Relaxed surfaces of ReCu2Br6 (P-3)

Miller indices refer to the conventional cell with roughly a = 6.6 Å, c = 6.2 Å. A slab's termination, or an adsorbate's site, needn't be the most stable one. Unless it was free, the lattice is the bulk crystal's, which may come from another functional.

A (0001) slab with CO added as an adsorbate (24 Br, 1 C, 8 Cu, 1 O and 4 Re atoms), relaxed in r2SCAN+rVV10 with the first 18 atoms held:
38
Lattice="6.5527 0 0 -0.0236 11.2973 0 0 0 23.6494" pbc="T T F"
Br 0.933 1.809 5.987
Br 4.355 3.929 5.993
Br 1.228 5.56 5.989
Br 4.197 7.457 5.987
Br 1.067 9.578 5.993
Br 4.492 11.208 5.989
Cu 3.258 1.87 6.367
Cu 6.523 7.519 6.367
Re 0 0 7.473
Re 3.264 5.649 7.473
Cu 0.005 3.777 8.713
Cu 3.27 9.426 8.713
Br 2.047 0.106 8.956
Br 5.441 1.719 8.95
Br 2.341 3.822 8.957
Br 5.311 5.755 8.956
Br 2.152 7.367 8.95
Br 5.606 9.471 8.957
Br 0.912 1.832 12.188
Br 4.364 3.935 12.179
Br 1.214 5.553 12.183
Br 4.178 7.478 12.191
Br 1.071 9.584 12.217
Br 4.468 11.199 12.192
Cu 3.244 1.882 12.421
Cu 6.514 7.518 12.476
Re 3.251 5.637 13.65
Re 6.54 0.026 13.671
Cu 3.241 9.429 14.792
Br 5.406 1.758 15.113
Br 2.323 3.806 15.121
Br 5.328 5.766 15.104
Br 2.008 0.097 15.178
Br 2.167 7.353 15.157
Br 5.569 9.515 15.163
Cu 6.544 3.788 15.899
C 6.533 3.795 17.725
O 6.517 3.802 18.857

A (0001) slab (24 Br, 8 Cu and 4 Re atoms), relaxed in r2SCAN+rVV10 with the first 18 atoms held:
36
Lattice="6.5527 0 0 -0.0236 11.2973 0 0 0 23.6494" pbc="T T F"
Br 0.933 1.809 5.987
Br 4.355 3.929 5.993
Br 1.228 5.56 5.989
Br 4.197 7.457 5.987
Br 1.067 9.578 5.993
Br 4.492 11.208 5.989
Cu 3.258 1.87 6.367
Cu 6.523 7.519 6.367
Re 0 0 7.473
Re 3.264 5.649 7.473
Cu 0.005 3.777 8.713
Cu 3.27 9.426 8.713
Br 2.047 0.106 8.956
Br 5.441 1.719 8.95
Br 2.341 3.822 8.957
Br 5.311 5.755 8.956
Br 2.152 7.367 8.95
Br 5.606 9.471 8.957
Br 0.921 1.831 12.192
Br 4.374 3.934 12.2
Br 1.215 5.546 12.196
Br 4.185 7.48 12.193
Br 1.086 9.582 12.2
Br 4.48 11.195 12.195
Cu 3.257 1.876 12.439
Cu 6.521 7.524 12.438
Re 6.551 0.005 13.677
Re 3.263 5.653 13.678
Cu 0.006 3.784 14.783
Cu 3.27 9.432 14.782
Br 2.037 0.094 15.16
Br 5.462 1.725 15.157
Br 2.332 3.845 15.165
Br 5.3 5.743 15.161
Br 2.173 7.373 15.159
Br 5.596 9.494 15.165

A (0001) slab (24 Br, 8 Cu and 4 Re atoms), relaxed in HSE06+D4 with the first 18 atoms held:
36
Lattice="6.5527 0 0 -0.0236 11.2973 0 0 0 23.6494" pbc="T T F"
Br 0.933 1.809 5.987
Br 4.355 3.929 5.993
Br 1.228 5.56 5.989
Br 4.197 7.457 5.987
Br 1.067 9.578 5.993
Br 4.492 11.208 5.989
Cu 3.258 1.87 6.367
Cu 6.523 7.519 6.367
Re 0 0 7.473
Re 3.264 5.649 7.473
Cu 0.005 3.777 8.713
Cu 3.27 9.426 8.713
Br 2.047 0.106 8.956
Br 5.441 1.719 8.95
Br 2.341 3.822 8.957
Br 5.311 5.755 8.956
Br 2.152 7.367 8.95
Br 5.606 9.471 8.957
Br 0.9 1.829 12.17
Br 4.378 3.954 12.179
Br 1.229 5.534 12.172
Br 4.164 7.477 12.17
Br 1.09 9.602 12.179
Br 4.494 11.182 12.172
Cu 3.255 1.875 12.493
Cu 6.519 7.524 12.493
Re 6.55 0.008 13.645
Re 3.262 5.656 13.645
Cu 0.005 3.789 14.698
Cu 3.27 9.438 14.698
Br 2.02 0.119 15.123
Br 5.45 1.708 15.118
Br 2.354 3.85 15.127
Br 5.285 5.767 15.123
Br 2.162 7.357 15.118
Br 5.619 9.499 15.127

A (0001) slab with CO added as an adsorbate (24 Br, 1 C, 8 Cu, 1 O and 4 Re atoms), relaxed in HSE06+D4 with the first 18 atoms held:
38
Lattice="6.5527 0 0 -0.0236 11.2973 0 0 0 23.6494" pbc="T T F"
Br 0.933 1.809 5.987
Br 4.355 3.929 5.993
Br 1.228 5.56 5.989
Br 4.197 7.457 5.987
Br 1.067 9.578 5.993
Br 4.492 11.208 5.989
Cu 3.258 1.87 6.367
Cu 6.523 7.519 6.367
Re 0 0 7.473
Re 3.264 5.649 7.473
Cu 0.005 3.777 8.713
Cu 3.27 9.426 8.713
Br 2.047 0.106 8.956
Br 5.441 1.719 8.95
Br 2.341 3.822 8.957
Br 5.311 5.755 8.956
Br 2.152 7.367 8.95
Br 5.606 9.471 8.957
Br 0.898 1.831 12.18
Br 4.386 3.957 12.163
Br 1.236 5.534 12.173
Br 4.163 7.479 12.173
Br 1.085 9.603 12.208
Br 4.49 11.183 12.18
Cu 3.253 1.886 12.435
Cu 6.521 7.515 12.51
Re 6.547 0.027 13.649
Re 3.263 5.64 13.622
Cu 3.246 9.431 14.683
Br 5.403 1.737 15.086
Br 2.375 3.806 15.088
Br 5.324 5.798 15.069
Br 2.169 7.332 15.127
Br 5.595 9.521 15.137
Br 1.997 0.114 15.155
Cu 0.005 3.793 15.8
C 0.033 3.816 17.674
O 0.057 3.836 18.797
